Relaxed point defects in Pa3Y3Ge2Si9 (Imm2)

Each is one defect in a periodic cell, named by the atoms that it adds and removes. Nearby atoms may have rearranged, and its site needn't be the most stable one. Unless it was free, the lattice is the bulk crystal's, which may come from another functional.

One interstitial He atom (Ge6HePa9Si27Y9), relaxed in r2SCAN with the lattice free:
52
Lattice="6.0147 -5.9412 7.0191 -6.0147 -5.9412 -7.0191 24.0589 0 14.0382" pbc="T T T"
Si 0.003 -5.953 -2.362
Si 2.032 -5.953 -1.238
Pa 0.003 -7.931 -0.007
Pa 0.003 -3.974 -0.007
Y 3.961 -7.956 0.072
Y 3.961 -3.949 0.072
Si 6.017 -5.953 0.933
Si 1.979 -5.953 1.133
Si 1.965 -9.928 1.177
Si 1.965 -1.977 1.177
Si 6.017 -7.898 2.285
Si 6.017 -4.008 2.285
Si 2.064 -7.929 2.388
Si 2.064 -3.977 2.388
Pa 4.044 -9.906 3.522
Pa 7.991 -9.906 3.522
Pa 4.048 -5.953 3.507
Pa 7.987 -5.953 3.507
Pa 4.044 -2 3.522
Pa 7.991 -2 3.522
Si 6.017 -7.931 4.612
Si 6.017 -3.974 4.612
Ge 10.201 -7.939 4.817
Ge 10.201 -3.967 4.817
Si 7.988 -7.93 5.825
Si 7.988 -3.976 5.825
He 12.032 -5.953 5.891
Pa 18.047 -5.953 7.033
Y 14.088 -9.891 7.092
Y 9.936 -5.953 7.128
Y 14.128 -5.953 7.128
Y 14.088 -2.015 7.092
Si 12.032 -7.945 8.084
Si 12.032 -3.96 8.084
Si 16.085 -7.918 8.197
Si 16.085 -3.987 8.197
Si 12.032 -5.953 9.342
Si 15.986 -9.918 9.407
Si 15.986 -1.987 9.407
Si 16.003 -5.953 9.489
Si 20.09 -5.953 9.489
Y 18.047 -7.961 10.44
Y 18.047 -3.945 10.44
Ge 19.877 -9.908 11.836
Ge 19.877 -1.997 11.836
Ge 16.372 -5.953 11.919
Ge 19.722 -5.953 11.919
Si 22.091 -9.917 12.844
Si 22.032 -5.953 12.8
Si 22.091 -1.989 12.844
Si 22.085 -5.953 15.171
Y 24.061 -5.953 17.394
